Relaxed structures from a DFT study of SiHCl3 adsorbed on Mo(321)

They can include metastable forms and reference structures, such as a clean host or a free molecule. Learned potentials proposed many of the starting structures, and made any amorphous part.

A slab (Cl3HMo66Si), relaxed in rev-vdW-DF2 with the first 30 atoms held:
71
Lattice="9.9571 0 0 -1.9914 11.1768 0 0 0 27.5" pbc="T T F"
Mo 0 0 6
Mo 7.966 1.863 6
Mo 5.974 3.726 6
Mo 3.983 5.588 6
Mo 1.991 7.451 6
Mo 0 9.314 6
Mo 2.987 0.532 6.841
Mo 0.996 2.395 6.841
Mo 8.961 4.258 6.841
Mo 6.97 6.121 6.841
Mo 4.978 7.983 6.841
Mo 2.987 9.846 6.841
Mo 5.974 1.065 7.683
Mo 3.983 2.927 7.683
Mo 1.991 4.79 7.683
Mo 0 6.653 7.683
Mo 7.966 8.516 7.683
Mo 5.974 10.379 7.683
Mo 8.961 1.597 8.525
Mo 6.97 3.46 8.525
Mo 4.978 5.322 8.525
Mo 2.987 7.185 8.525
Mo 0.996 9.048 8.525
Mo -0.996 10.911 8.525
Mo 3.983 0.266 9.366
Mo 1.991 2.129 9.366
Mo 0 3.992 9.366
Mo 7.966 5.854 9.366
Mo 5.974 7.717 9.366
Mo 3.983 9.58 9.366
Mo 6.989 0.787 10.219
Mo 4.998 2.649 10.219
Mo 3.01 4.517 10.215
Mo 1.019 6.382 10.216
Mo -0.972 8.244 10.216
Mo 6.992 10.104 10.217
Mo 0.039 1.302 11.067
Mo 8.002 3.16 11.071
Mo 6.012 5.024 11.07
Mo 4.023 6.894 11.067
Mo 2.036 8.761 11.07
Mo 0.044 10.621 11.071
Mo 3.016 1.843 11.886
Mo 1.027 3.71 11.902
Mo -0.96 5.571 11.905
Mo 7.01 7.429 11.898
Mo 5.017 9.293 11.906
Mo 3.024 11.159 11.902
Mo 7.985 0.5 12.79
Mo 5.987 2.366 12.781
Mo 4.004 4.239 12.761
Mo 2.02 6.111 12.769
Mo 0.037 7.973 12.77
Mo 8.003 9.828 12.774
Mo 0.965 1.087 13.47
Mo 8.925 2.947 13.475
Mo 6.937 4.807 13.482
Mo 4.95 6.663 13.479
Mo 2.976 8.553 13.491
Mo 0.992 10.417 13.485
Mo 3.978 1.562 14.235
Mo 1.934 3.464 14.201
Mo -0.026 5.307 14.223
Mo 7.948 7.157 14.223
Mo 5.977 8.991 14.23
Mo 4.05 10.838 14.288
Cl 3.855 2.191 16.813
Cl 6.514 0.151 16.87
Cl 6.965 3.508 17.02
Si 5.783 1.967 17.6
H 5.677 1.88 19.074

A slab (Cl3HMo66Si), relaxed in rev-vdW-DF2 with the first 30 atoms held:
71
Lattice="9.9571 0 0 -1.9914 11.1768 0 0 0 27.5" pbc="T T F"
Mo 0 0 6
Mo 7.966 1.863 6
Mo 5.974 3.726 6
Mo 3.983 5.588 6
Mo 1.991 7.451 6
Mo 0 9.314 6
Mo 2.987 0.532 6.841
Mo 0.996 2.395 6.841
Mo 8.961 4.258 6.841
Mo 6.97 6.121 6.841
Mo 4.978 7.983 6.841
Mo 2.987 9.846 6.841
Mo 5.974 1.065 7.683
Mo 3.983 2.927 7.683
Mo 1.991 4.79 7.683
Mo 0 6.653 7.683
Mo 7.966 8.516 7.683
Mo 5.974 10.379 7.683
Mo 8.961 1.597 8.525
Mo 6.97 3.46 8.525
Mo 4.978 5.322 8.525
Mo 2.987 7.185 8.525
Mo 0.996 9.048 8.525
Mo -0.996 10.911 8.525
Mo 3.983 0.266 9.366
Mo 1.991 2.129 9.366
Mo 0 3.992 9.366
Mo 7.966 5.854 9.366
Mo 5.974 7.717 9.366
Mo 3.983 9.58 9.366
Mo 6.994 0.794 10.215
Mo 5 2.654 10.216
Mo 3.006 4.512 10.218
Mo 1.016 6.375 10.222
Mo -0.973 8.243 10.215
Mo 6.994 10.108 10.216
Mo 0.044 1.309 11.071
Mo 8.01 3.17 11.072
Mo 6.013 5.027 11.067
Mo 4.019 6.885 11.068
Mo 2.029 8.751 11.066
Mo 0.04 10.619 11.066
Mo 3.024 1.842 11.909
Mo 1.03 3.709 11.9
Mo -0.968 5.569 11.886
Mo 7.001 7.437 11.901
Mo 5.015 9.297 11.904
Mo 3.027 11.157 11.898
Mo 8.004 0.522 12.768
Mo 6.012 2.375 12.774
Mo 3.999 4.224 12.789
Mo 2.003 6.091 12.783
Mo 0.02 7.966 12.757
Mo 7.995 9.836 12.768
Mo 0.988 1.104 13.491
Mo 8.959 2.969 13.487
Mo 6.938 4.814 13.472
Mo 4.943 6.673 13.474
Mo 2.959 8.534 13.479
Mo 0.972 10.383 13.477
Mo 3.988 1.534 14.231
Mo -0.002 5.289 14.239
Mo 7.9 7.188 14.202
Mo 5.946 9.03 14.224
Mo 3.969 10.881 14.223
Mo 2.066 3.387 14.3
H 2.92 6.738 15.783
Cl 0.134 6.204 16.695
Cl 2.588 3.953 16.809
Si 2.228 6.027 16.903
Cl 2.733 6.658 18.791

A slab (Cl3HMo66Si), relaxed in rev-vdW-DF2 with the first 30 atoms held:
71
Lattice="9.9571 0 0 -1.9914 11.1768 0 0 0 27.5" pbc="T T F"
Mo 0 0 6
Mo 7.966 1.863 6
Mo 5.974 3.726 6
Mo 3.983 5.588 6
Mo 1.991 7.451 6
Mo 0 9.314 6
Mo 2.987 0.532 6.841
Mo 0.996 2.395 6.841
Mo 8.961 4.258 6.841
Mo 6.97 6.121 6.841
Mo 4.978 7.983 6.841
Mo 2.987 9.846 6.841
Mo 5.974 1.065 7.683
Mo 3.983 2.927 7.683
Mo 1.991 4.79 7.683
Mo 0 6.653 7.683
Mo 7.966 8.516 7.683
Mo 5.974 10.379 7.683
Mo 8.961 1.597 8.525
Mo 6.97 3.46 8.525
Mo 4.978 5.322 8.525
Mo 2.987 7.185 8.525
Mo 0.996 9.048 8.525
Mo -0.996 10.911 8.525
Mo 3.983 0.266 9.366
Mo 1.991 2.129 9.366
Mo 0 3.992 9.366
Mo 7.966 5.854 9.366
Mo 5.974 7.717 9.366
Mo 3.983 9.58 9.366
Mo 6.992 0.802 10.22
Mo 4.985 2.663 10.24
Mo 3.008 4.514 10.214
Mo 0.998 6.388 10.195
Mo -0.981 8.243 10.224
Mo 6.99 10.124 10.21
Mo 0.038 1.316 11.071
Mo 8.006 3.172 11.068
Mo 6.013 5.033 11.076
Mo 4.019 6.888 11.054
Mo 2.034 8.763 11.066
Mo 0.051 10.631 11.063
Mo 6.99 7.466 11.834
Mo 3.007 1.864 11.932
Mo 1.009 3.717 11.867
Mo -0.988 5.59 11.917
Mo 5.017 9.296 11.902
Mo 3.019 11.15 11.913
Mo 1.948 6.084 12.676
Mo 7.968 0.517 12.774
Mo 6 2.359 12.782
Mo -0.042 7.974 12.762
Mo 7.972 9.835 12.762
Mo 4.007 4.227 12.859
Mo 0.958 1.061 13.452
Mo 8.982 2.986 13.482
Mo 6.983 4.817 13.465
Mo 4.993 6.66 13.488
Mo 2.966 8.474 13.537
Mo 0.983 10.419 13.487
Mo 5.974 9.003 14.229
Mo 3.946 10.874 14.232
Mo 3.977 1.508 14.311
Mo 0.085 5.277 14.324
Mo 7.908 7.199 14.302
H 1.113 8.667 14.281
Mo 1.988 3.504 14.354
Si 3.043 5.838 14.93
Cl 3.037 2.442 16.343
Cl -0.805 6.488 16.277
Cl 3.058 6.32 16.979

A slab (Cl3HMo66Si), relaxed in rev-vdW-DF2 with the first 30 atoms held:
71
Lattice="9.9571 0 0 -1.9914 11.1768 0 0 0 27.5" pbc="T T F"
Mo 0 0 6
Mo 7.966 1.863 6
Mo 5.974 3.726 6
Mo 3.983 5.588 6
Mo 1.991 7.451 6
Mo 0 9.314 6
Mo 2.987 0.532 6.841
Mo 0.996 2.395 6.841
Mo 8.961 4.258 6.841
Mo 6.97 6.121 6.841
Mo 4.978 7.983 6.841
Mo 2.987 9.846 6.841
Mo 5.974 1.065 7.683
Mo 3.983 2.927 7.683
Mo 1.991 4.79 7.683
Mo 0 6.653 7.683
Mo 7.966 8.516 7.683
Mo 5.974 10.379 7.683
Mo 8.961 1.597 8.525
Mo 6.97 3.46 8.525
Mo 4.978 5.322 8.525
Mo 2.987 7.185 8.525
Mo 0.996 9.048 8.525
Mo -0.996 10.911 8.525
Mo 3.983 0.266 9.366
Mo 1.991 2.129 9.366
Mo 0 3.992 9.366
Mo 7.966 5.854 9.366
Mo 5.974 7.717 9.366
Mo 3.983 9.58 9.366
Mo 6.989 0.798 10.217
Mo 4.996 2.653 10.22
Mo 3.003 4.523 10.225
Mo 1.01 6.387 10.223
Mo -0.976 8.254 10.216
Mo 6.996 10.122 10.209
Mo 7.99 3.173 11.032
Mo 0.04 1.317 11.067
Mo 6.016 5.035 11.068
Mo 4.013 6.899 11.063
Mo 2.029 8.754 11.073
Mo 0.039 10.637 11.086
Mo 6.984 7.463 11.849
Mo 3.012 1.86 11.93
Mo 1.018 3.734 11.854
Mo -0.979 5.593 11.919
Mo 5.019 9.299 11.892
Mo 3.018 11.151 11.895
Mo 7.971 0.5 12.745
Mo 5.977 2.369 12.748
Mo 4.024 4.25 12.738
Mo 1.988 6.068 12.806
Mo -0.002 7.951 12.773
Mo 7.988 9.821 12.774
Mo 6.958 4.871 13.45
Mo 0.989 1.102 13.55
Mo 8.933 2.964 13.471
Mo 4.982 6.689 13.458
Mo 2.953 8.54 13.478
Mo 0.973 10.398 13.484
Mo 6.003 8.984 14.228
Mo 3.961 10.869 14.215
Mo 4.04 1.554 14.28
Mo 0.049 5.248 14.349
Mo 7.958 7.219 14.329
Mo 1.978 3.455 14.354
H 8.386 2.822 15.24
Si 0.054 2.586 15.65
Cl 3.518 2.849 16.245
Cl -0.859 6.43 16.322
Cl -0.339 2.079 17.625

A slab (Cl3HMo66Si), relaxed in rev-vdW-DF2 with the first 30 atoms held:
71
Lattice="9.9571 0 0 -1.9914 11.1768 0 0 0 27.5" pbc="T T F"
Mo 0 0 6
Mo 7.966 1.863 6
Mo 5.974 3.726 6
Mo 3.983 5.588 6
Mo 1.991 7.451 6
Mo 0 9.314 6
Mo 2.987 0.532 6.841
Mo 0.996 2.395 6.841
Mo 8.961 4.258 6.841
Mo 6.97 6.121 6.841
Mo 4.978 7.983 6.841
Mo 2.987 9.846 6.841
Mo 5.974 1.065 7.683
Mo 3.983 2.927 7.683
Mo 1.991 4.79 7.683
Mo 0 6.653 7.683
Mo 7.966 8.516 7.683
Mo 5.974 10.379 7.683
Mo 8.961 1.597 8.525
Mo 6.97 3.46 8.525
Mo 4.978 5.322 8.525
Mo 2.987 7.185 8.525
Mo 0.996 9.048 8.525
Mo -0.996 10.911 8.525
Mo 3.983 0.266 9.366
Mo 1.991 2.129 9.366
Mo 0 3.992 9.366
Mo 7.966 5.854 9.366
Mo 5.974 7.717 9.366
Mo 3.983 9.58 9.366
Mo 6.994 0.791 10.218
Mo 4.996 2.65 10.219
Mo 3.007 4.513 10.217
Mo 1.018 6.38 10.214
Mo -0.973 8.245 10.216
Mo 6.994 10.106 10.216
Mo 0.046 1.306 11.074
Mo 8.004 3.166 11.07
Mo 6.011 5.022 11.073
Mo 4.02 6.886 11.07
Mo 2.033 8.756 11.064
Mo 0.044 10.622 11.07
Mo 3.022 1.846 11.903
Mo 1.024 3.709 11.885
Mo -0.965 5.575 11.902
Mo 7.005 7.431 11.905
Mo 5.019 9.29 11.898
Mo 3.029 11.159 11.907
Mo 8.004 0.512 12.775
Mo 5.993 2.363 12.796
Mo 3.996 4.223 12.782
Mo 2.014 6.104 12.765
Mo 0.03 7.971 12.77
Mo 8.002 9.833 12.771
Mo 0.987 1.102 13.489
Mo 8.929 2.955 13.464
Mo 6.925 4.813 13.483
Mo 4.943 6.666 13.483
Mo 2.962 8.524 13.48
Mo 0.99 10.406 13.479
Mo 1.983 3.433 14.23
Mo -0.058 5.334 14.204
Mo 7.935 7.166 14.225
Mo 5.956 9.019 14.223
Mo 3.996 10.858 14.227
Mo 4.03 1.516 14.287
Cl 1.777 3.957 16.846
Cl 4.042 1.502 16.968
Cl 0.74 0.745 17.13
Si 2.168 2.08 17.667
H 2.229 2.217 19.138
